Relaxed surfaces of Cu2Ga2TeSe3 (C2)

Miller indices refer to the conventional cell with roughly a = 12.7 Å, b = 5.8 Å, c = 5.8 Å, beta = 116.6°. A slab's termination, or an adsorbate's site, needn't be the most stable one. Unless it was free, the lattice is the bulk crystal's, which may come from another functional.

A (11-1) slab (6 Cu, 6 Ga, 9 Se and 3 Te atoms), relaxed in r2SCAN+rVV10 with the first 8 atoms held:
24
Lattice="6.9051 0 0 -2.2617 6.5691 0 0 0 24.4537" pbc="T T F"
Cu -0.42 6.521 11.152
Se 4.084 0.818 11.27
Ga 4.133 3.263 11.34
Se -0.486 4.113 11.254
Te 0.613 0.765 13.217
Ga 0.677 3.358 13.27
Se 2.983 4.118 13.302
Cu 2.856 6.514 13.266
Se -0.396 4.137 6.92
Se 4.168 0.791 7.26
Cu 4.647 3.073 7.767
Ga -0.157 6.246 7.854
Cu 0.371 3.456 9.077
Te 2.886 4.08 9.224
Ga 5.305 0.099 9.273
Se 0.667 0.967 9.263
Se 4.117 0.903 15.245
Se -0.534 4.094 15.245
Cu 3.984 3.427 15.418
Ga -0.379 6.531 15.358
Cu 0.975 3.017 16.679
Ga 3.303 6.208 16.677
Se 0.695 0.745 17.298
Te 3.016 3.961 17.728

A (210) slab (12 Cu, 12 Ga, 18 Se and 6 Te atoms), relaxed in r2SCAN+rVV10 with the first 16 atoms held:
48
Lattice="5.6966 0 0 0.1033 16.0071 0 0 0 24.4395" pbc="T T F"
Cu 1.587 2.869 11.132
Se 2.914 0.866 11.246
Se 2.989 8.866 11.243
Te 3.003 12.926 11.189
Cu 1.52 14.983 11.241
Se 2.952 4.837 11.273
Ga 1.598 6.854 11.307
Ga 1.509 10.806 11.257
Cu 4.487 8.857 13.133
Te 0.103 2.907 13.19
Cu 4.317 4.964 13.242
Se 0.118 6.854 13.247
Se 0.192 14.854 13.244
Ga 4.305 0.787 13.258
Se 0.155 10.825 13.274
Ga 4.498 12.842 13.308
Se 3.108 8.936 6.878
Te 2.992 0.888 7.048
Se 3.069 4.867 7.132
Se 2.999 12.803 7.12
Cu 2.166 6.964 7.704
Cu 1.856 3.007 7.831
Ga 2.036 10.713 7.849
Ga 1.943 14.781 7.891
Cu 4.019 8.898 9.071
Cu 4.444 12.814 9.075
Ga 4.239 4.87 9.162
Te 0.097 6.986 9.172
Ga 4.379 0.95 9.281
Se 0.056 2.911 9.292
Se 0.1 10.807 9.257
Se 5.771 14.828 9.328
Te 2.912 8.892 15.136
Se 2.985 4.77 15.223
Se 2.995 12.907 15.233
Se 2.941 0.762 15.269
Ga 1.515 6.646 15.253
Cu 1.47 11.002 15.321
Cu 1.433 14.929 15.34
Ga 1.516 2.772 15.399
Cu 4.849 0.9 16.677
Cu 4.842 4.797 16.653
Ga 4.905 8.836 16.693
Ga 4.845 12.902 16.755
Se 0.23 6.798 17.31
Se 0.256 2.866 17.373
Se 0.234 10.851 17.405
Te 0.359 14.876 17.662

A (110) slab (6 Cu, 6 Ga, 9 Se and 3 Te atoms), relaxed in r2SCAN+rVV10 with the first 10 atoms held:
24
Lattice="5.6966 0 0 -2.7966 6.3134 0 0 0 28.8763" pbc="T T F"
Cu 1.417 5.088 11.6
Te 2.9 3.12 12.203
Ga 1.406 1.131 12.939
Se 0.089 5.6 13.541
Ga -1.302 3.712 14.239
Se 0.052 1.789 14.846
Cu 1.587 6.191 15.336
Se 2.914 4.327 16.08
Cu 1.417 2.533 16.673
Te 2.9 0.565 17.276
Te 2.917 5.708 7.057
Se 2.942 1.822 8.349
Ga 1.834 3.906 8.442
Ga 1.47 0.046 9.087
Se -0.029 4.369 9.825
Cu 4.333 2.387 10.224
Se 0.022 0.572 10.998
Ga -1.411 4.912 18.024
Se 0.049 3.033 18.591
Ga 4.313 1.177 19.387
Se 2.858 5.483 19.928
Cu 1.811 3.192 20.108
Cu 1.573 0.54 20.762
Se 3.254 1.89 21.397

A (101) slab (12 Cu, 12 Ga, 18 Se and 6 Te atoms), relaxed in r2SCAN+rVV10:
48
Lattice="5.6801 0 0 0 15.9573 0 0 0 24.4556" pbc="T T F"
Te 4.391 14.052 6.849
Se 4.399 10.069 6.881
Se 4.294 6.046 6.983
Se 4.351 2.159 7.241
Ga 3.394 8.172 7.685
Cu 3.271 11.948 7.703
Cu 3.259 0.129 7.763
Ga 3.288 4.146 7.978
Cu 5.426 10.19 9.037
Cu 5.491 6.003 9.081
Ga 5.641 14.037 9.059
Ga 0.096 1.973 9.207
Te 1.324 8.097 9.21
Se 1.395 12.021 9.151
Se 1.474 0.025 9.274
Se 1.335 4.127 9.317
Ga 2.879 12.09 11.077
Se 4.234 6.114 11.17
Se 4.294 10.078 11.178
Se 4.299 14.059 11.158
Te 4.2 2.086 11.269
Cu 2.777 4.187 11.258
Ga 2.852 8.135 11.33
Cu 2.781 15.923 11.288
Ga 0.012 6.054 13.125
Cu 5.617 10.001 13.198
Te 1.36 12.103 13.187
Cu 5.621 14.223 13.167
Se 1.459 0.13 13.297
Se 1.454 4.111 13.278
Se 1.393 8.075 13.285
Ga 0.039 2.099 13.379
Se 4.175 10.062 15.139
Te 4.164 6.092 15.246
Ga 2.936 12.215 15.249
Se 4.314 14.164 15.182
Se 4.235 2.167 15.305
Ga 2.801 0.151 15.396
Cu 2.586 3.998 15.419
Cu 2.651 8.186 15.374
Ga 0.448 10.042 16.478
Cu 0.419 14.059 16.692
Cu 0.431 2.24 16.752
Ga 0.554 6.017 16.77
Se 1.511 12.03 17.214
Se 1.454 8.142 17.472
Te 1.551 0.137 17.607
Se 1.559 4.119 17.575

A (20-1) slab (6 Cu, 6 Ga, 9 Se and 3 Te atoms), relaxed in r2SCAN+rVV10 with the first 10 atoms held:
24
Lattice="5.6801 0 0 2.8401 6.3406 0 0 0 28.7362" pbc="T T F"
Se 4.338 5.121 11.474
Cu 5.676 3.249 12.196
Se 4.378 1.303 12.73
Cu 2.836 5.697 13.264
Se 7.178 3.825 13.985
Ga 2.971 1.968 14.595
Te 1.419 0 15.263
Ga 5.811 4.372 15.931
Se 4.338 2.516 16.54
Cu 5.676 0.644 17.262
Se 3.977 3.912 7.317
Cu 5.696 5.153 8.03
Cu 5.277 2.414 8.532
Se 4.421 0.155 8.971
Ga 3.092 4.585 9.432
Te 1.451 2.658 10.179
Ga 2.949 0.638 10.876
Se 7.2 5.025 17.799
Cu 2.971 3.203 18.42
Se 1.625 1.242 18.921
Ga 5.78 5.619 19.695
Ga 5.436 1.61 20.303
Te 4.174 3.794 20.597
Se 7.245 6.227 21.463

A (30-1) slab (12 Cu, 12 Ga, 18 Se and 6 Te atoms), relaxed in r2SCAN+rVV10:
48
Lattice="5.6801 0 0 0 16.1042 0 0 0 24.4439" pbc="T T F"
Te 4.347 5.956 6.925
Se 4.336 1.873 6.969
Se 4.254 14.132 7.047
Se 4.309 9.952 7.237
Cu 5.205 12.093 7.632
Ga 5.348 3.74 7.833
Cu 5.398 16.045 7.792
Ga 5.487 8.023 7.936
Cu 3.107 1.939 9.011
Cu 3.012 5.87 9.14
Ga 3.139 14.165 9.105
Te 1.465 12.124 9.208
Se 1.604 16.102 9.227
Se 1.589 3.912 9.267
Se 1.705 7.929 9.311
Ga 2.981 10.073 9.27
Se 4.447 5.928 11.116
Cu 0.049 7.983 11.055
Se 4.436 10.004 11.213
Se 4.384 14.036 11.242
Ga 0.213 15.953 11.217
Te 4.316 1.948 11.253
Ga 0.251 3.975 11.311
Cu 0.056 12.038 11.317
Ga 3.091 5.948 13.133
Cu 2.896 13.989 13.127
Te 1.476 7.975 13.191
Ga 3.053 10.074 13.227
Se 1.544 11.991 13.202
Se 1.596 16.023 13.231
Se 1.607 3.995 13.328
Cu 2.889 1.94 13.389
Se 4.545 1.993 15.133
Se 4.429 6.011 15.177
Se 4.444 9.925 15.217
Te 4.305 13.902 15.236
Ga 0.141 15.954 15.174
Cu 0.172 4.053 15.304
Ga 0.299 11.862 15.339
Cu 0.267 7.984 15.433
Ga 2.647 1.9 16.507
Ga 2.508 6.182 16.611
Cu 2.558 9.981 16.652
Cu 2.365 13.934 16.811
Se 1.469 16.075 17.207
Se 1.414 11.895 17.397
Te 1.507 3.966 17.519
Se 1.496 8.049 17.475

A (11-1) slab (6 Cu, 6 Ga, 9 Se and 3 Te atoms), relaxed in r2SCAN+rVV10 with the first 8 atoms held:
24
Lattice="6.9051 0 0 -2.2617 6.5691 0 0 0 24.4493" pbc="T T F"
Ga 5.245 0.098 11.206
Se 0.647 0.858 11.237
Cu 0.52 3.254 11.201
Te 2.92 4.074 11.152
Cu -0.42 6.521 13.109
Se 4.084 0.818 13.227
Se -0.486 4.113 13.211
Ga 4.133 3.263 13.297
Se 2.978 4.157 6.855
Te 0.677 0.769 7.032
Ga 1.093 3.212 7.782
Cu 3.163 6.255 7.812
Cu 3.925 3.357 8.891
Se 4.042 0.903 9.245
Se -0.609 4.08 9.233
Ga -0.489 6.528 9.248
Te 0.531 0.718 15.165
Ga 0.688 3.299 15.21
Se 2.964 4.157 15.243
Cu 4.913 0.037 15.402
Cu 4.443 2.979 16.66
Ga 0.087 6.364 16.72
Se -0.376 4.057 17.229
Se 4.233 0.829 17.548

A (001) slab (6 Cu, 6 Ga, 9 Se and 3 Te atoms), relaxed in r2SCAN+rVV10 with the first 10 atoms held:
24
Lattice="5.6801 0 0 2.8401 6.294 0 0 0 28.9714" pbc="T T F"
Se 1.498 1.29 11.635
Cu 5.676 3.071 12.233
Te 7.099 5.062 12.902
Cu 2.836 0.759 13.57
Se 4.338 2.541 14.168
Ga 2.971 4.432 14.882
Se 1.538 0.034 15.453
Ga 5.811 1.93 16.024
Se 7.178 3.821 16.738
Cu 5.676 5.603 17.337
Te 1.908 2.628 7.347
Cu 5.736 1.32 8.147
Cu 6.046 3.941 8.806
Se 7.079 6.219 9.137
Ga 2.835 1.903 9.661
Se 4.331 3.737 10.368
Ga 2.983 5.7 10.931
Te 4.264 1.316 18.009
Cu 2.684 3.214 18.774
Se 4.251 5.028 19.187
Ga 5.81 0.696 20.019
Ga 6.181 4.578 20.507
Se 1.564 2.494 20.765
Se 7.188 6.264 21.747

A (110) slab (6 Cu, 6 Ga, 9 Se and 3 Te atoms), relaxed in r2SCAN+rVV10 with the first 10 atoms held:
24
Lattice="5.6966 0 0 -2.7966 6.3134 0 0 0 28.989" pbc="T T F"
Se 0.052 1.789 11.713
Cu 1.587 6.191 12.203
Se 2.914 4.327 12.947
Cu 1.417 2.533 13.541
Te 2.9 0.565 14.143
Ga -1.391 4.889 14.879
Se 0.089 3.045 15.481
Ga 4.394 1.157 16.179
Se 2.952 5.547 16.786
Cu 1.587 3.635 17.276
Se 0.451 0.367 7.63
Cu 4.464 1.738 8.111
Cu 1.741 5.562 8.897
Te 2.784 3.185 9.054
Ga 1.326 1.112 9.734
Se 0.037 5.624 10.469
Ga -1.329 3.678 11.091
Se 2.92 1.762 18.015
Cu 1.359 0.02 18.672
Te 0.028 4.307 19.172
Ga 4.286 2.244 20.002
Se 0.158 0.545 20.69
Ga 2.022 4.74 20.686
Se 2.971 2.971 21.841

A (100) slab (12 Cu, 12 Ga, 18 Se and 6 Te atoms), relaxed in r2SCAN+rVV10 with the first 20 atoms held:
48
Lattice="5.6966 0 0 0 11.3602 0 0 0 31.1757" pbc="T T F"
Te 2.9 1.421 12.769
Se 0.052 4.142 12.769
Te 2.9 7.101 12.769
Se 0.052 9.822 12.769
Ga 4.394 5.549 14.213
Ga 4.394 11.229 14.213
Cu 1.417 2.844 14.255
Cu 1.417 8.525 14.255
Se 0.089 1.342 15.585
Se 2.914 4.182 15.59
Se 0.089 7.022 15.585
Se 2.914 9.862 15.59
Cu 1.587 0.004 16.92
Cu 1.587 5.684 16.92
Ga 4.305 2.709 16.962
Ga 4.305 8.389 16.962
Se 2.952 1.302 18.407
Te 0.103 4.261 18.407
Se 2.952 6.982 18.407
Te 0.103 9.941 18.407
Te 5.141 9.552 7.131
Se 3.299 7.61 7.204
Ga 1.457 8.507 8.601
Ga 2.589 1.773 8.708
Cu 3.901 6.18 8.913
Cu 4.323 11.235 8.856
Se 2.918 4.228 9.789
Se 0.142 1.414 9.869
Se 0.134 7.001 9.989
Se 2.791 9.903 10.089
Cu 4.354 2.873 11.189
Ga 1.505 5.456 11.317
Cu 4.405 8.482 11.269
Ga 1.294 11.314 11.376
Ga 1.71 8.474 19.799
Ga 1.498 2.617 19.859
Cu 4.295 5.642 19.906
Cu 4.346 0.032 19.987
Se 0.213 7.063 21.087
Se 2.87 4.161 21.187
Se 2.86 9.935 21.308
Se 0.085 1.389 21.386
Cu 4.799 3.34 22.264
Cu 4.375 8.394 22.319
Ga 0.413 10.293 22.467
Ga 1.548 5.668 22.574
Se 5.402 4.771 23.972
Te 3.56 6.713 24.046

A (100) slab (6 Cu, 6 Ga, 9 Se and 3 Te atoms), relaxed in r2SCAN+rVV10:
24
Lattice="5.6801 0 0 0 5.6966 0 0 0 31.1806" pbc="T T F"
Se 1.718 2.447 6.864
Cu 2.18 3.962 8.53
Ga 0.587 1.806 8.697
Te 4.257 2.96 9.842
Se 1.541 5.687 10.002
Cu 2.91 1.438 11.381
Ga 0.067 4.386 11.432
Se 1.509 2.901 12.747
Se 4.332 0.116 12.793
Cu 0.011 1.61 14.11
Ga 2.953 4.307 14.14
Te 1.406 0.103 15.59
Se 4.365 2.952 15.59
Ga 2.953 1.596 17.041
Cu 0.011 4.293 17.071
Se 4.332 0.091 18.388
Se 1.509 3.003 18.434
Ga 0.067 1.517 19.749
Cu 2.91 4.465 19.8
Se 1.541 0.217 21.179
Te 4.257 2.943 21.338
Ga 0.587 4.098 22.483
Cu 2.18 1.942 22.65
Se 1.718 3.456 24.317

A (11-1) slab (10 Cu, 10 Ga, 15 Se and 5 Te atoms), relaxed in r2SCAN+rVV10 with the first 16 atoms held:
40
Lattice="6.9051 0 0 -2.2617 6.5691 0 0 0 32.4937" pbc="T T F"
Cu -0.42 6.521 13.109
Se 4.084 0.818 13.227
Se -0.486 4.113 13.211
Ga 4.133 3.263 13.297
Te 0.613 0.765 15.174
Ga 0.677 3.358 15.228
Cu 2.856 6.514 15.223
Se 2.983 4.118 15.259
Cu 4.178 3.212 17.132
Se 4.112 0.804 17.234
Se -0.485 4.078 17.25
Ga -0.436 6.523 17.319
Ga 5.274 0.049 19.25
Cu 0.549 3.205 19.245
Te 2.949 4.025 19.197
Se 0.676 0.809 19.281
Se 2.982 4.161 6.84
Te 0.693 0.761 7.012
Ga 1.108 3.201 7.774
Cu 3.171 6.261 7.79
Cu 3.933 3.358 8.874
Se 4.058 0.907 9.234
Se -0.595 4.065 9.229
Ga -0.464 6.513 9.222
Te 2.928 4.093 11.13
Ga 5.251 0.124 11.216
Se 0.669 0.833 11.208
Cu 0.528 3.235 11.206
Se -0.442 4.058 21.24
Cu -0.402 6.474 21.171
Se 4.108 0.788 21.288
Ga 4.17 3.243 21.351
Te 0.555 0.675 23.219
Ga 0.724 3.256 23.25
Se 2.996 4.121 23.299
Cu 2.679 6.566 23.46
Cu 4.469 2.934 24.712
Ga 0.118 6.32 24.765
Se -0.346 4.013 25.267
Se 4.257 0.788 25.605

A (11-1) slab (10 Cu, 10 Ga, 15 Se and 5 Te atoms), relaxed in r2SCAN+rVV10 with the first 16 atoms held:
40
Lattice="6.9051 0 0 -2.2617 6.5691 0 0 0 32.4981" pbc="T T F"
Te 0.613 0.765 13.217
Ga 0.677 3.358 13.27
Se 2.983 4.118 13.302
Cu 2.856 6.514 13.266
Cu 4.178 3.212 15.174
Se 4.112 0.804 15.276
Se -0.485 4.078 15.292
Ga -0.436 6.523 15.362
Te 2.949 4.025 17.239
Ga 5.274 0.049 17.293
Se 0.676 0.809 17.324
Cu 0.549 3.205 17.288
Cu -0.391 6.472 19.197
Se 4.113 0.769 19.314
Se -0.457 4.064 19.298
Ga 4.162 3.214 19.384
Se -0.42 4.14 6.908
Se 4.157 0.783 7.265
Cu 4.627 3.068 7.758
Ga -0.166 6.241 7.862
Cu 0.352 3.487 9.068
Se 0.647 0.985 9.24
Te 2.874 4.075 9.219
Ga 5.296 0.093 9.276
Cu -0.435 6.547 11.092
Se -0.516 4.117 11.247
Se 4.088 0.805 11.286
Ga 4.106 3.247 11.343
Te 0.66 0.705 21.258
Ga 0.687 3.297 21.308
Cu 2.895 6.462 21.318
Se 2.999 4.055 21.382
Se 4.151 0.845 23.295
Se -0.508 4.036 23.295
Ga -0.348 6.473 23.408
Cu 4.018 3.363 23.492
Cu 0.999 2.956 24.73
Ga 3.335 6.149 24.731
Se 0.728 0.684 25.349
Te 3.031 3.907 25.79
